Relaxed surfaces of BiAlS3 (P21/m)

Miller indices refer to the conventional cell with roughly a = 6.2 Å, b = 3.8 Å, c = 10.9 Å, beta = 96.9°. A slab's termination, or an adsorbate's site, needn't be the most stable one. Unless it was free, the lattice is the bulk crystal's, which may come from another functional.

A (001) slab (2 Al, 2 Bi and 6 S atoms), relaxed in r2SCAN+rVV10:
10
Lattice="3.8619 0 0 0 6.1171 0 0 0 22.3701" pbc="T T F"
S 0.965 1.371 7.219
S 2.896 4.473 7.679
Al 2.896 2.314 8.131
Bi 0.965 5.718 9.21
S 2.896 1.444 10.198
S 0.965 4.673 12.172
Bi 2.896 0.399 13.16
Al 0.965 3.803 14.239
S 0.965 1.644 14.691
S 2.896 4.746 15.151
